Relaxed surfaces of TaTlWMoSe6 (P-6)

Miller indices refer to the conventional cell with roughly a = 5.8 Å, c = 8.6 Å. A slab's termination, or an adsorbate's site, needn't be the most stable one. Unless it was free, the lattice is the bulk crystal's, which may come from another functional.

A (0001) slab (4 Mo, 24 Se, 4 Ta, 4 Tl and 4 W atoms), relaxed in r2SCAN+rVV10:
40
Lattice="5.8371 0 0 0 10.1101 0 0 0 31.6946" pbc="T T F"
Tl 5.804 0 7.779
Se 4.836 1.753 10.011
Se 1.934 3.368 9.993
Se 4.898 5.052 10.005
Se 1.941 6.746 9.994
Se 4.833 8.36 10.012
Se 1.999 10.106 9.996
Ta 5.832 0.001 11.647
Mo 2.901 1.697 11.648
W 0.02 3.385 11.654
Ta 2.929 5.055 11.665
Mo 0.02 6.727 11.656
W 2.902 8.41 11.651
Se 4.843 1.725 13.291
Se 1.927 3.334 13.317
Se 4.919 5.053 13.316
Se 1.932 6.778 13.319
Se 4.839 8.389 13.292
Se 1.98 10.106 13.294
Tl 0.002 0.001 15.832
Tl 2.92 5.056 15.863
Se 4.85 1.723 18.376
Se 1.92 3.334 18.402
Se 4.899 5.051 18.4
Se 1.925 6.78 18.404
Se 4.845 8.389 18.378
Se 2.001 10.108 18.379
Ta 0.01 0 20.029
Mo 2.939 1.672 20.039
W 5.82 3.355 20.044
Ta 2.913 5.056 20.047
Mo 5.819 6.752 20.046
W 2.938 8.44 20.04
Se 4.859 1.691 21.701
Se 1.914 3.305 21.683
Se 4.917 5.051 21.699
Se 1.918 6.808 21.684
Se 4.852 8.423 21.701
Se 1.979 10.107 21.69
Tl 2.886 5.055 23.915

A (0001) slab (6 Mo, 36 Se, 6 Ta, 6 Tl and 6 W atoms), relaxed in r2SCAN+rVV10 with the first 22 atoms held:
60
Lattice="5.8371 0 0 0 10.1101 0 0 0 40.0919" pbc="T T F"
Tl 0 0 15.847
Tl 2.919 5.055 15.847
Se 4.846 1.723 18.394
Se 1.922 3.335 18.394
Se 4.907 5.052 18.394
Se 1.927 6.778 18.394
Se 4.84 8.39 18.394
Se 1.988 10.107 18.394
Ta 0 0 20.046
Mo 2.919 1.685 20.046
W 0 3.37 20.046
Ta 2.919 5.055 20.046
Mo 0 6.74 20.046
W 2.919 8.425 20.046
Se 4.846 1.723 21.698
Se 1.922 3.335 21.698
Se 4.907 5.052 21.698
Se 1.927 6.778 21.698
Se 4.84 8.39 21.698
Se 1.988 10.107 21.698
Tl 0 0 24.245
Tl 2.919 5.055 24.245
Tl 5.804 0 7.779
Se 4.836 1.753 10.011
Se 1.934 3.368 9.993
Se 4.898 5.052 10.005
Se 1.941 6.746 9.994
Se 4.833 8.36 10.012
Se 1.999 10.106 9.996
Ta 5.832 0.001 11.647
Mo 2.901 1.697 11.648
W 0.02 3.385 11.654
Ta 2.929 5.055 11.665
Mo 0.02 6.727 11.656
W 2.902 8.41 11.651
Se 4.843 1.725 13.291
Se 1.927 3.334 13.317
Se 4.919 5.053 13.316
Se 1.932 6.778 13.319
Se 4.839 8.389 13.292
Se 1.98 10.106 13.294
Se 4.85 1.723 26.773
Se 1.92 3.334 26.799
Se 4.899 5.051 26.797
Se 1.925 6.78 26.801
Se 4.845 8.389 26.775
Se 2.001 10.108 26.776
Ta 0.01 0 28.427
Mo 2.939 1.672 28.436
W 5.82 3.355 28.441
Ta 2.913 5.056 28.445
Mo 5.819 6.752 28.444
W 2.938 8.44 28.437
Se 4.859 1.691 30.098
Se 1.915 3.305 30.08
Se 4.917 5.051 30.096
Se 1.918 6.808 30.081
Se 4.852 8.423 30.098
Se 1.979 10.107 30.087
Tl 2.886 5.055 32.313
